Relaxed structures from a DFT study of the aqueous cleavage of the Sn-O bond of Sn(OH)3-OSi(OH)3 (a cluster model of a silicate of Sn) by OH⁻; 3 further explicit waters, hydrolysis

They can include metastable forms and fragments. Learned potentials proposed many of the starting structures.

The reactants' complex (13 H, 11 O, 1 Si and 1 Sn atoms, charge -1, singlet), relaxed in B3LYP-D4 in a continuum of water:
26
pbc="F F F"
O -1.744 1.797 1.66
Si -1.425 0.187 1.743
O -2.635 -0.697 1.062
O -1.469 -0.175 3.355
O -0.005 -0.142 1.056
Sn 1.225 0.961 -0.179
O -0.232 0.856 -1.64
O 0.42 2.774 0.448
O 2.735 0.937 1.208
O 2.531 1.657 -1.596
O -1.955 -1.098 -1.545
O 1.912 -1.117 -0.801
O -0.002 -2.922 -1.092
H -0.993 2.307 1.238
H -2.52 -0.872 0.095
H -1.499 -1.112 3.597
H 0.125 1.097 -2.508
H 1.009 3.195 1.094
H 2.395 0.591 2.047
H 3.4 1.822 -1.197
H -2.557 -1.094 -2.304
H -1.318 -0.324 -1.671
H 1.188 -1.81 -0.904
H 2.4 -1.105 -1.641
H -0.192 -3.354 -0.245
H -0.795 -2.358 -1.28

The products' complex (13 H, 11 O, 1 Si and 1 Sn atoms, charge -1, singlet), relaxed in B3LYP-D4 in a continuum of water:
26
pbc="F F F"
O -2.185 -3.799 -0.188
Si -1.327 -2.406 -0.015
O -0.829 -1.923 -1.495
O -2.245 -1.248 0.684
O -0.101 -2.864 0.961
Sn -0.127 1.863 -0.267
O -0.004 1.368 1.695
O 0.224 0.497 -1.726
O -0.585 3.756 -0.774
O -2.097 1.223 -0.228
O 3.341 0.031 -0.022
O 1.506 -0.924 1.834
O 1.885 2.285 -0.296
H -2.971 -3.771 -0.751
H -0.425 -1.012 -1.589
H -2.217 -0.315 0.314
H -0.883 1.153 2.046
H 1.168 0.452 -1.948
H -1.549 3.875 -0.786
H -2.514 1.297 -1.1
H 3.31 -0.413 -0.882
H 2.84 0.883 -0.153
H 0.945 -0.109 1.861
H 2.2 -0.699 1.169
H 2.127 2.946 0.37
H 0.515 -2.147 1.287
